Relaxed surfaces of CuGa5O8 (F-43m)

Miller indices refer to the conventional cell with roughly a = 8.5 Å. A slab's termination, or an adsorbate's site, needn't be the most stable one. Unless it was free, the lattice is the bulk crystal's, which may come from another functional.

A (100) slab (4 Cu, 20 Ga and 32 O atoms), relaxed in RPBE:
56
Lattice="8.5362 0 0 0 8.5362 0 0 0 22.6762" pbc="T T F"
Cu 0 0 7.623
O 7.266 1.27 7.998
O 1.27 7.266 7.998
O 3.302 0.937 8.136
O 0.937 3.302 8.136
O 7.599 5.234 8.136
O 5.234 7.599 8.136
O 5.467 3.07 8.212
O 3.07 5.467 8.212
Ga 5.281 1.089 8.268
Ga 7.447 3.255 8.268
Ga 1.089 5.281 8.268
Ga 3.255 7.447 8.268
Ga 2.12 2.12 9.1
Ga 6.417 6.417 9.1
O 5.485 1.183 10.217
O 7.354 3.051 10.217
Ga 5.343 3.193 10.173
Ga 3.193 5.343 10.173
O 1.183 5.485 10.217
O 3.051 7.354 10.217
O 0.973 0.973 10.322
Ga 7.444 1.092 10.313
O 3.273 3.273 10.299
O 5.263 5.263 10.299
Ga 1.092 7.444 10.313
O 7.564 7.564 10.322
Cu 4.268 0 11.338
Cu 0 4.268 11.338
O 7.541 0.995 12.377
Ga 3.176 3.176 12.363
O 5.241 3.296 12.354
O 3.296 5.241 12.354
Ga 5.361 5.361 12.363
O 0.995 7.541 12.377
Ga 1.075 1.075 12.503
O 3.085 1.217 12.459
O 1.217 3.085 12.459
O 7.319 5.451 12.459
O 5.451 7.319 12.459
Ga 7.461 7.461 12.503
Ga 6.388 2.149 13.576
Ga 2.149 6.388 13.576
Ga 3.179 1.013 14.408
Ga 1.013 3.179 14.408
Ga 7.523 5.357 14.408
Ga 5.357 7.523 14.408
O 5.206 0.966 14.541
O 1.199 1.199 14.464
O 7.57 3.331 14.541
O 0.966 5.206 14.541
O 7.338 7.338 14.464
O 3.331 7.57 14.541
O 2.998 2.998 14.678
O 5.538 5.538 14.678
Cu 4.268 4.268 15.053

A (100) slab with H added as an adsorbate (4 Cu, 20 Ga, 1 H and 32 O atoms), relaxed in RPBE with the first 29 atoms held:
57
Lattice="8.5362 0 0 0 8.5362 0 0 0 22.6762" pbc="T T F"
Cu 0 0 6.373
O 7.266 1.27 6.748
O 1.27 7.266 6.748
O 3.302 0.937 6.886
O 0.937 3.302 6.886
O 7.599 5.234 6.886
O 5.234 7.599 6.886
Ga 5.281 1.089 7.018
O 5.467 3.07 6.962
Ga 7.447 3.255 7.018
Ga 1.089 5.281 7.018
O 3.07 5.467 6.962
Ga 3.255 7.447 7.018
Ga 2.12 2.12 7.85
Ga 6.417 6.417 7.85
Ga 5.343 3.193 8.923
Ga 3.193 5.343 8.923
O 5.485 1.183 8.967
O 7.354 3.051 8.967
O 3.273 3.273 9.049
O 5.263 5.263 9.049
O 1.183 5.485 8.967
O 3.051 7.354 8.967
O 0.973 0.973 9.072
Ga 7.444 1.092 9.063
Ga 1.092 7.444 9.063
O 7.564 7.564 9.072
Cu 4.268 0 10.088
Cu 0 4.268 10.088
Ga 3.177 3.176 11.031
O 7.556 0.99 11.137
O 5.231 3.285 11.106
O 3.285 5.23 11.106
Ga 5.353 5.353 11.142
O 0.991 7.556 11.137
Ga 1.079 1.079 11.197
O 7.327 5.45 11.239
O 5.45 7.327 11.239
Ga 7.445 7.445 11.241
O 3.069 1.241 11.343
O 1.241 3.069 11.344
Ga 6.403 2.162 12.324
Ga 2.162 6.403 12.324
O 1.062 1.061 13.237
Ga 7.496 5.335 13.18
Ga 5.335 7.496 13.18
Ga 3.28 1.026 13.27
O 5.257 0.973 13.339
Ga 1.026 3.28 13.27
O 0.972 5.257 13.339
O 5.432 5.432 13.313
O 7.311 7.311 13.277
O 7.596 3.33 13.368
O 3.33 7.596 13.368
H 0.426 0.425 13.626
Cu 4.146 4.146 13.816
O 2.816 2.816 13.923

A (100) slab (4 Cu, 20 Ga and 32 O atoms), relaxed in RPBE with the first 29 atoms held:
56
Lattice="8.5362 0 0 0 8.5362 0 0 0 22.6762" pbc="T T F"
Cu 0 0 6.373
O 7.266 1.27 6.748
O 1.27 7.266 6.748
O 3.302 0.937 6.886
O 0.937 3.302 6.886
O 7.599 5.234 6.886
O 5.234 7.599 6.886
Ga 5.281 1.089 7.018
O 5.467 3.07 6.962
Ga 7.447 3.255 7.018
Ga 1.089 5.281 7.018
O 3.07 5.467 6.962
Ga 3.255 7.447 7.018
Ga 2.12 2.12 7.85
Ga 6.417 6.417 7.85
Ga 5.343 3.193 8.923
Ga 3.193 5.343 8.923
O 5.485 1.183 8.967
O 7.354 3.051 8.967
O 3.273 3.273 9.049
O 5.263 5.263 9.049
O 1.183 5.485 8.967
O 3.051 7.354 8.967
O 0.973 0.973 9.072
Ga 7.444 1.092 9.063
Ga 1.092 7.444 9.063
O 7.564 7.564 9.072
Cu 4.268 0 10.088
Cu 0 4.268 10.088
Ga 3.171 3.171 11.033
O 7.533 0.983 11.131
O 5.233 3.277 11.085
O 3.277 5.232 11.085
Ga 5.347 5.347 11.144
O 0.984 7.533 11.131
O 7.322 5.448 11.194
O 5.448 7.322 11.194
Ga 1.075 1.075 11.269
O 3.099 1.243 11.268
O 1.243 3.098 11.268
Ga 7.45 7.45 11.267
Ga 6.371 2.128 12.332
Ga 2.128 6.371 12.332
Ga 7.503 5.303 13.132
Ga 5.303 7.503 13.132
Ga 3.141 1.029 13.24
O 1.147 1.147 13.195
Ga 1.028 3.142 13.24
O 5.193 0.954 13.293
O 7.563 3.31 13.304
O 0.954 5.193 13.293
O 5.428 5.428 13.253
O 7.263 7.263 13.251
O 3.31 7.563 13.304
Cu 4.168 4.169 13.788
O 2.874 2.874 13.906
